Relaxed structures from a DFT study of CH3C(CH3)OH adsorbed on Rh(111)

They can include metastable forms and reference structures, such as a clean host or a free molecule. Learned potentials proposed many of the starting structures, and made any amorphous part.

A slab (C3H7ORh64), relaxed in rev-vdW-DF2 with the first 32 atoms held:
75
Lattice="10.7803 0 0 -5.3901 9.336 0 0 0 25" pbc="T T F"
Rh 0 1.556 6
Rh 2.695 1.556 6
Rh 5.39 1.556 6
Rh 8.085 1.556 6
Rh -1.347 3.89 6
Rh 1.347 3.89 6
Rh 4.043 3.89 6
Rh 6.738 3.89 6
Rh -2.695 6.224 6
Rh 0 6.224 6
Rh 2.695 6.224 6
Rh 5.39 6.224 6
Rh -4.043 8.558 6
Rh -1.348 8.558 6
Rh 1.348 8.558 6
Rh 4.043 8.558 6
Rh 1.347 0.778 8.2
Rh 4.043 0.778 8.2
Rh 6.738 0.778 8.2
Rh 9.433 0.778 8.2
Rh 0 3.112 8.2
Rh 2.695 3.112 8.2
Rh 5.39 3.112 8.2
Rh 8.085 3.112 8.2
Rh -1.347 5.446 8.2
Rh 1.347 5.446 8.2
Rh 4.043 5.446 8.2
Rh 6.738 5.446 8.2
Rh -2.695 7.78 8.2
Rh 0 7.78 8.2
Rh 2.695 7.78 8.2
Rh 5.39 7.78 8.2
Rh 8.082 0 10.359
Rh -1.351 2.339 10.363
Rh 1.346 2.342 10.364
Rh 4.036 2.339 10.356
Rh 6.731 2.338 10.361
Rh 0.001 4.674 10.366
Rh 2.692 4.686 10.373
Rh 5.381 4.678 10.371
Rh 8.078 4.673 10.365
Rh -1.351 7.003 10.37
Rh 1.353 7 10.376
Rh 4.025 7 10.375
Rh 6.71 6.993 10.402
Rh -2.701 9.333 10.362
Rh -0.002 9.331 10.363
Rh 5.382 9.333 10.369
Rh 0.003 1.571 12.533
Rh 2.691 1.557 12.529
Rh 5.384 1.555 12.53
Rh 8.075 1.571 12.523
Rh -1.354 3.895 12.532
Rh 1.339 3.897 12.527
Rh 4.037 3.859 12.506
Rh 6.741 3.882 12.529
Rh -2.681 6.227 12.534
Rh 0.006 6.225 12.535
Rh -4.034 8.575 12.529
Rh -1.351 8.562 12.533
Rh 1.332 8.566 12.521
Rh 4.037 8.599 12.519
Rh 5.391 6.234 12.592
Rh 2.719 6.229 12.704
O 4.765 6.048 14.727
C 3.31 6.3 14.719
H 4.906 5.077 14.81
H 3.761 8.445 14.8
H 2.79 4.22 15.136
C 3.15 7.68 15.327
H 2.099 8.001 15.296
C 2.614 5.231 15.541
H 1.528 5.403 15.541
H 3.496 7.67 16.378
H 2.975 5.266 16.587

A slab (C3H7ORh64), relaxed in rev-vdW-DF2 with the first 32 atoms held:
75
Lattice="10.7803 0 0 -5.3901 9.336 0 0 0 25" pbc="T T F"
Rh 0 1.556 6
Rh 2.695 1.556 6
Rh 5.39 1.556 6
Rh 8.085 1.556 6
Rh -1.347 3.89 6
Rh 1.347 3.89 6
Rh 4.043 3.89 6
Rh 6.738 3.89 6
Rh -2.695 6.224 6
Rh 0 6.224 6
Rh 2.695 6.224 6
Rh 5.39 6.224 6
Rh -4.043 8.558 6
Rh -1.348 8.558 6
Rh 1.348 8.558 6
Rh 4.043 8.558 6
Rh 1.347 0.778 8.2
Rh 4.043 0.778 8.2
Rh 6.738 0.778 8.2
Rh 9.433 0.778 8.2
Rh 0 3.112 8.2
Rh 2.695 3.112 8.2
Rh 5.39 3.112 8.2
Rh 8.085 3.112 8.2
Rh -1.347 5.446 8.2
Rh 1.347 5.446 8.2
Rh 4.043 5.446 8.2
Rh 6.738 5.446 8.2
Rh -2.695 7.78 8.2
Rh 0 7.78 8.2
Rh 2.695 7.78 8.2
Rh 5.39 7.78 8.2
Rh 2.69 0.005 10.369
Rh 5.383 0.004 10.366
Rh 8.079 0.003 10.368
Rh 10.774 0.004 10.367
Rh 1.343 2.338 10.367
Rh 4.037 2.338 10.366
Rh 6.729 2.337 10.369
Rh 9.426 2.337 10.368
Rh -0.004 4.672 10.368
Rh 2.691 4.67 10.37
Rh 5.384 4.671 10.37
Rh 8.08 4.672 10.365
Rh -1.354 7.006 10.369
Rh 1.343 7.006 10.37
Rh 4.037 7.005 10.365
Rh 6.731 7.005 10.367
Rh -0.009 1.561 12.535
Rh 2.685 1.558 12.534
Rh 5.383 1.557 12.543
Rh 8.077 1.559 12.537
Rh -1.355 3.896 12.534
Rh 1.331 3.895 12.534
Rh 6.743 3.895 12.527
Rh -2.702 6.232 12.535
Rh -0.011 6.231 12.536
Rh 2.682 6.238 12.535
Rh 5.382 6.242 12.534
Rh -4.052 8.564 12.536
Rh -1.355 8.566 12.537
Rh 1.337 8.566 12.537
Rh 4.033 8.564 12.536
Rh 4.02 3.896 12.553
H 3.97 4.155 14.51
H 6.16 2.688 14.869
H 5.966 6.135 15.255
O 6.487 3.439 15.452
H 3.917 2.797 15.693
C 4.146 3.868 15.661
C 5.518 4.215 15.89
H 3.423 4.476 16.212
C 5.948 5.578 16.232
H 6.973 5.603 16.621
H 5.248 6.092 16.9
